Relaxed crystal structures

Fe2ZrO5 (C2/c), relaxed in r2SCAN:
{"group": "C2/c", "cell": {"a": 10.158, "b": 5.234, "c": 7.246, "beta": 110.32}, "sites": [["Fe", "8f", 0.1347, 0.4936, 0.2222], ["Zr", "4a", 0, 0, 0], ["O", "8f", 0.1939, 0.8356, 0.662], ["O", "8f", 0.0844, 0.3478, 0.4464], ["O", "4e", 0, 0.7995, 0.25]]}

Cm2Zr2O7 (Fd-3m), relaxed in r2SCAN:
{"group": "Fd-3m", "origin": 2, "cell": {"a": 10.676}, "sites": [["Cm", "16d", 0.5, 0.5, 0.5], ["Zr", "16c", 0, 0, 0], ["O", "48f", 0.335, 0.125, 0.125], ["O", "8b", 0.375, 0.375, 0.375]]}

Cu2ZrO4 (I41/a), relaxed in r2SCAN:
{"group": "I4_1/a", "origin": 2, "cell": {"a": 5.481, "c": 9.477}, "sites": [["Cu", "8c", 0, 0, 0], ["Zr", "4b", 0, 0.25, 0.625], ["O", "16f", 0.1582, 0.9347, 0.1818]]}

Cr2ZrO4 (I41/a), relaxed in r2SCAN:
{"group": "I4_1/a", "origin": 2, "cell": {"a": 5.571, "c": 9.56}, "sites": [["Cr", "8c", 0, 0, 0], ["Zr", "4b", 0, 0.25, 0.625], ["O", "16f", 0.1648, 0.9278, 0.1808]]}

CuZrO3 (Pnma), relaxed in r2SCAN:
{"group": "Pnma", "cell": {"a": 5.822, "b": 7.064, "c": 5.077}, "sites": [["Cu", "4a", 0, 0, 0], ["Zr", "4c", 0.0936, 0.25, 0.4783], ["O", "4c", 0.4297, 0.25, 0.6585], ["O", "8d", 0.1522, 0.5674, 0.6809]]}

Co2ZrO4 (I41/a), relaxed in r2SCAN:
{"group": "I4_1/a", "origin": 2, "cell": {"a": 5.507, "c": 9.621}, "sites": [["Co", "8c", 0, 0, 0], ["Zr", "4b", 0, 0.25, 0.625], ["O", "16f", 0.1613, 0.9328, 0.1828]]}

Fe2ZrO4 (I-4), relaxed in r2SCAN:
{"group": "I-4", "cell": {"a": 5.54, "c": 9.71}, "sites": [["Fe", "8g", 0.0007, 0.2331, 0.6206], ["Zr", "2a", 0, 0, 0], ["Zr", "2c", 0, 0.5, 0.25], ["O", "8g", 0.1669, 0.8101, 0.8071], ["O", "8g", 0.1694, 0.3276, 0.4396]]}

Cu2ZrO4 (I41/a), relaxed in HSE06:
{"group": "I4_1/a", "origin": 2, "cell": {"a": 5.479, "c": 9.458}, "sites": [["Cu", "8c", 0, 0, 0], ["Zr", "4b", 0, 0.25, 0.625], ["O", "16f", 0.1587, 0.9342, 0.1819]]}

Cm2ZrO5 (C2/c), relaxed in r2SCAN:
{"group": "C2/c", "cell": {"a": 11.662, "b": 5.509, "c": 7.719, "beta": 110.4}, "sites": [["Cm", "8f", 0.1708, 0.4668, 0.3278], ["Zr", "4a", 0, 0, 0], ["O", "8f", 0.1351, 0.2527, 0.0261], ["O", "8f", 0.1524, 0.7596, 0.1085], ["O", "4e", 0, 0.1636, 0.25]]}
